Relaxed structures: BaSrZnP2

In BaSrZnP2, every Zn atom was replaced by Mg, Cd or Hg. Each began in the structure of BaSrZnP2, and the atoms and the lattice relaxed within its symmetry.

BaSrZnP2 (Cmc21), relaxed in PBE0:
{"group": "Cmc2_1", "cell": {"a": 4.296, "b": 16.706, "c": 7.493}, "sites": [["Ba", "4a", 0, 0.2054, 0.9964], ["P", "4a", 0, 0.1588, 0.3984], ["P", "4a", 0, 0.4436, 0.4695], ["Sr", "4a", 0, 0.0317, 0.6737], ["Zn", "4a", 0, 0.4111, 0.8267]]}

BaSrMgP2 (Cmc21), relaxed in PBEsol:
{"group": "Cmc2_1", "cell": {"a": 4.382, "b": 16.936, "c": 7.455}, "sites": [["Ba", "4a", 0, 0.2032, 0.9955], ["Mg", "4a", 0, 0.4081, 0.8232], ["P", "4a", 0, 0.1647, 0.4055], ["P", "4a", 0, 0.4445, 0.4689], ["Sr", "4a", 0, 0.0349, 0.6715]]}

BaSrMgP2 (Cmc21), relaxed in r2SCAN:
{"group": "Cmc2_1", "cell": {"a": 4.43, "b": 17.155, "c": 7.538}, "sites": [["Ba", "4a", 0, 0.2032, 0.9938], ["Mg", "4a", 0, 0.4088, 0.8236], ["P", "4a", 0, 0.1628, 0.4041], ["P", "4a", 0, 0.4451, 0.4707], ["Sr", "4a", 0, 0.0343, 0.6726]]}

BaSrMgP2 (Cmc21), relaxed in PBE0:
{"group": "Cmc2_1", "cell": {"a": 4.416, "b": 17.088, "c": 7.54}, "sites": [["Ba", "4a", 0, 0.2034, 0.9959], ["Mg", "4a", 0, 0.4088, 0.8234], ["P", "4a", 0, 0.1631, 0.404], ["P", "4a", 0, 0.4447, 0.47], ["Sr", "4a", 0, 0.0342, 0.6715]]}

BaSrCdP2 (Cmc21), relaxed in HSE06:
{"group": "Cmc2_1", "cell": {"a": 4.422, "b": 17.201, "c": 7.525}, "sites": [["Ba", "4a", 0, 0.2029, 0.9982], ["Cd", "4a", 0, 0.4067, 0.8236], ["P", "4a", 0, 0.1675, 0.4127], ["P", "4a", 0, 0.4428, 0.4635], ["Sr", "4a", 0, 0.0336, 0.6667]]}

BaSrCdP2 (Cmc21), relaxed in PBE0:
{"group": "Cmc2_1", "cell": {"a": 4.42, "b": 17.194, "c": 7.516}, "sites": [["Ba", "4a", 0, 0.2028, 0.9978], ["Cd", "4a", 0, 0.4068, 0.8238], ["P", "4a", 0, 0.1674, 0.4129], ["P", "4a", 0, 0.4428, 0.4634], ["Sr", "4a", 0, 0.0335, 0.6668]]}

BaSrHgP2 (Cmc21), relaxed in HSE06:
{"group": "Cmc2_1", "cell": {"a": 4.409, "b": 17.172, "c": 7.508}, "sites": [["Ba", "4a", 0, 0.2025, 0.5003], ["Hg", "4a", 0, 0.4048, 0.6762], ["P", "4a", 0, 0.168, 0.0839], ["P", "4a", 0, 0.4413, 0.04], ["Sr", "4a", 0, 0.0318, 0.8349]]}

BaSrHgP2 (Cmc21), relaxed in PBE0:
{"group": "Cmc2_1", "cell": {"a": 4.408, "b": 17.173, "c": 7.497}, "sites": [["Ba", "4a", 0, 0.2025, 0.9993], ["Hg", "4a", 0, 0.4048, 0.8238], ["P", "4a", 0, 0.168, 0.4164], ["P", "4a", 0, 0.4413, 0.4601], ["Sr", "4a", 0, 0.0317, 0.6651]]}

BaSrCdP2 (Cmc21), held on the lattice of BaSrZnP2, relaxed in HSE06:
{"group": "Cmc2_1", "cell": {"a": 4.298, "b": 16.71, "c": 7.504}, "sites": [["Ba", "4a", 0, 0.203, 0.4989], ["Cd", "4a", 0, 0.407, 0.6778], ["P", "4a", 0, 0.1692, 0.0893], ["P", "4a", 0, 0.4425, 0.0367], ["Sr", "4a", 0, 0.0362, 0.8326]]}

BaSrCdP2 (Cmc21), held on the lattice of BaSrZnP2, relaxed in PBE0:
{"group": "Cmc2_1", "cell": {"a": 4.296, "b": 16.704, "c": 7.495}, "sites": [["Ba", "4a", 0, 0.2029, 0.0009], ["Cd", "4a", 0, 0.407, 0.8222], ["P", "4a", 0, 0.1692, 0.4109], ["P", "4a", 0, 0.4426, 0.4632], ["Sr", "4a", 0, 0.0361, 0.6675]]}
